Relaxed crystal structures

Sc2Cu2Be15 (R-3m), relaxed in r2SCAN:
{"group": "R-3m", "cell": {"a": 7.628, "c": 11.108}, "sites": [["Sc", "6c", 0, 0, 0.3432], ["Cu", "6c", 0, 0, 0.105], ["Be", "9d", 0.5, 0, 0.5], ["Be", "18f", 0.289, 0, 0], ["Be", "18h", 0.1669, 0.8331, 0.1755]]}

Sc2Be15Al2 (R-3m), relaxed in PBE:
{"group": "R-3m", "cell": {"a": 7.734, "c": 11.296}, "sites": [["Sc", "6c", 0, 0, 0.3449], ["Al", "6c", 0, 0, 0.1066], ["Be", "9d", 0.5, 0, 0.5], ["Be", "18f", 0.2978, 0, 0], ["Be", "18h", 0.1708, 0.8292, 0.1761]]}

Sc2Cu8Be9 (R-3m), relaxed in r2SCAN:
{"group": "R-3m", "cell": {"a": 7.878, "c": 11.539}, "sites": [["Sc", "6c", 0, 0, 0.3434], ["Cu", "6c", 0, 0, 0.1034], ["Be", "9d", 0.5, 0, 0.5], ["Cu", "18f", 0.3127, 0, 0], ["Be", "18h", 0.1648, 0.8352, 0.1736]]}

Sc2Ni3Be14 (R-3m), relaxed in r2SCAN:
{"group": "R-3m", "cell": {"a": 7.643, "c": 11.176}, "sites": [["Sc", "6c", 0, 0, 0.3393], ["Be", "6c", 0, 0, 0.1005], ["Ni", "9d", 0.5, 0, 0.5], ["Be", "18f", 0.2869, 0, 0], ["Be", "18h", 0.1644, 0.8356, 0.179]]}

Sc2Ni2Be15 (R-3m), relaxed in r2SCAN:
{"group": "R-3m", "cell": {"a": 7.603, "c": 11.004}, "sites": [["Sc", "6c", 0, 0, 0.3417], ["Ni", "6c", 0, 0, 0.1048], ["Be", "9d", 0.5, 0, 0.5], ["Be", "18f", 0.2826, 0, 0], ["Be", "18h", 0.1648, 0.8352, 0.1762]]}

Zr2Ni3Be14 (R-3m), relaxed in r2SCAN:
{"group": "R-3m", "cell": {"a": 7.621, "c": 11.213}, "sites": [["Zr", "6c", 0, 0, 0.3377], ["Be", "6c", 0, 0, 0.1001], ["Ni", "9d", 0.5, 0, 0.5], ["Be", "18f", 0.2869, 0, 0], ["Be", "18h", 0.1659, 0.8341, 0.178]]}

Sc2Ni6Be11 (R-3m), relaxed in r2SCAN:
{"group": "R-3m", "cell": {"a": 7.67, "c": 11.315}, "sites": [["Sc", "6c", 0, 0, 0.3388], ["Be", "6c", 0, 0, 0.0915], ["Be", "9d", 0.5, 0, 0.5], ["Ni", "18f", 0.3125, 0, 0], ["Be", "18h", 0.1634, 0.8366, 0.1748]]}

Sc2Ni3Be14 (R-3m), relaxed in PBE:
{"group": "R-3m", "cell": {"a": 7.659, "c": 11.214}, "sites": [["Sc", "6c", 0, 0, 0.3393], ["Be", "6c", 0, 0, 0.1002], ["Ni", "9d", 0.5, 0, 0.5], ["Be", "18f", 0.2872, 0, 0], ["Be", "18h", 0.1651, 0.8349, 0.1785]]}

Zr2Cu8Be9 (R-3m), relaxed in PBE:
{"group": "R-3m", "cell": {"a": 7.947, "c": 11.585}, "sites": [["Zr", "6c", 0, 0, 0.3457], ["Cu", "6c", 0, 0, 0.1056], ["Be", "9d", 0.5, 0, 0.5], ["Cu", "18f", 0.3124, 0, 0], ["Be", "18h", 0.1672, 0.8328, 0.1726]]}

Zr2Cu8Be9 (R-3m), relaxed in r2SCAN:
{"group": "R-3m", "cell": {"a": 7.894, "c": 11.53}, "sites": [["Zr", "6c", 0, 0, 0.3446], ["Cu", "6c", 0, 0, 0.1041], ["Be", "9d", 0.5, 0, 0.5], ["Cu", "18f", 0.311, 0, 0], ["Be", "18h", 0.1667, 0.8333, 0.1728]]}
